Relaxed surfaces of CuAlLiGaS4 (I-4)

Miller indices refer to the conventional cell with roughly a = 5.4 Å, c = 10.4 Å. A slab's termination, or an adsorbate's site, needn't be the most stable one. Unless it was free, the lattice is the bulk crystal's, which may come from another functional.

A (101) slab (3 Al, 3 Cu, 3 Ga, 3 Li and 12 S atoms), relaxed in r2SCAN+rVV10 with the first 8 atoms held:
24
Lattice="5.3728 0 0 -2.6864 5.8687 0 0 0 27.804" pbc="T T F"
Cu 2.686 3.409 11.847
S 1.284 1.677 12.443
Li 0 5.729 13.041
S -1.363 3.895 13.674
Al 0 2.18 14.235
S 4.089 0.428 14.867
Ga 2.686 4.499 15.429
S 1.363 2.719 15.957
S 0.968 4.073 7.424
Cu 2.556 5.351 7.956
Li 2.57 2.484 8.172
S 1.417 0.545 8.961
Al 0.071 4.583 9.382
S -1.307 2.884 10.055
Ga -0.028 1.099 10.676
S 1.359 5.164 11.18
Cu 2.693 0.956 16.648
S -1.4 5.08 17.211
Li 0.058 3.354 17.875
S 4.126 1.417 18.388
Al 2.733 5.5 19.076
Ga 2.382 1.843 19.69
S 1.426 3.821 19.784
S 1.375 0.232 20.742

A (100) slab (4 Al, 4 Cu, 4 Ga, 4 Li and 16 S atoms), relaxed in r2SCAN+rVV10:
32
Lattice="5.3728 0 0 0 10.4355 0 0 0 24.8451" pbc="T T F"
S 1.306 9.416 6.974
S 3.895 6.602 7.133
Li 2.77 0.522 7.922
Ga 2.436 7.961 8.155
Cu 0.273 10.152 8.798
Al 4.833 5.741 8.868
S 3.985 3.85 9.635
S 1.3 6.624 9.73
S 3.801 9.319 9.685
S 1.359 1.426 9.823
Cu 2.764 5.304 10.933
Ga 5.361 2.75 11.078
Li 5.35 8.088 11.097
Al 2.674 0.172 11.156
S 1.293 4.124 12.328
S 4.079 1.405 12.433
S 3.98 6.623 12.412
S 1.393 9.342 12.517
Li 2.709 2.87 13.748
Al 0.013 5.389 13.689
Ga 2.698 7.968 13.767
Cu 5.295 0.087 13.912
S 1.327 6.644 15.022
S 1.386 1.407 15.115
S 4.258 4.101 15.161
S 4.074 9.068 15.21
Al 3.226 0.523 15.977
Cu 2.413 4.935 16.047
Ga 0.25 2.744 16.69
Li 5.289 5.74 16.923
S 4.164 1.384 17.713
S 1.38 4.198 17.871

A (110) slab (3 Al, 3 Cu, 3 Ga, 3 Li and 12 S atoms), relaxed in r2SCAN+rVV10 with the first 8 atoms held:
24
Lattice="6.4543 0 0 -1.9819 6.1425 0 0 0 23.7213" pbc="T T F"
Ga 3.227 0 10.897
S 3.228 2.28 10.869
Li -0.991 3.071 10.897
S -0.924 5.442 10.924
S 2.346 5.375 12.74
Al 0 0 12.796
Cu 2.236 3.071 12.796
S 0.077 2.26 12.852
S -0.961 5.492 6.832
S 3.284 2.483 7.123
Li 3.224 0.077 7.166
Ga 5.203 3.518 7.61
S 0.085 2.246 8.908
Cu -1.877 5.98 8.857
Al 2.199 3.056 8.993
S 2.331 5.315 9.071
S -0.922 5.333 14.622
S 3.301 2.305 14.696
Ga 5.455 3.053 14.717
Li 1.343 6.09 14.878
Cu 6.115 0.093 16.109
Al 1.995 3.342 16.166
S 0.064 2.303 16.585
S 2.306 5.311 16.927

A (102) slab (6 Al, 6 Cu, 6 Ga, 6 Li and 24 S atoms), relaxed in r2SCAN+rVV10 with the first 16 atoms held:
48
Lattice="5.3728 0 0 0 14.9788 0 0 0 23.6057" pbc="T T F"
S 4.05 13.014 10.813
S 4.089 1.774 10.921
Al 0 3.635 10.881
S 4.009 5.44 10.895
Li 0 7.38 10.881
S 3.971 9.292 10.893
Cu 0 11.125 10.881
Ga 0 14.869 10.881
S 1.363 3.597 12.685
Cu 2.686 1.708 12.752
Ga 2.686 5.453 12.752
S 1.402 7.336 12.793
Al 2.686 9.197 12.752
S 1.323 11.002 12.767
Li 2.686 12.942 12.752
S 1.284 14.855 12.764
S 4.103 1.871 6.792
S 4.041 5.585 6.944
S 3.764 13.161 6.992
S 3.969 9.254 7.14
Li 5.224 11.391 7.192
Ga 5.036 3.633 7.527
Cu 4.947 14.957 7.581
Al 4.987 7.417 7.703
Li 2.764 1.748 8.794
Cu 2.814 5.583 8.919
Al 2.758 13.087 8.912
S 1.32 3.77 9.036
S 1.419 7.432 8.959
Ga 2.669 9.431 9.018
S 1.367 11.24 9.037
S 1.318 14.873 9.038
S 4.114 1.615 14.561
S 3.961 5.496 14.639
S 4.072 9.124 14.558
S 4.085 12.86 14.638
Al 5.369 14.66 14.62
Li 5.359 3.601 14.692
Ga 0.089 10.966 14.74
Cu 0.199 7.303 14.763
Ga 2.342 1.677 15.864
Al 2.224 5.529 16.031
Cu 2.302 12.854 15.972
Li 2.506 9.143 16.425
S 1.296 14.807 16.467
S 1.187 11.063 16.633
S 1.428 3.535 16.655
S 1.17 7.188 16.818
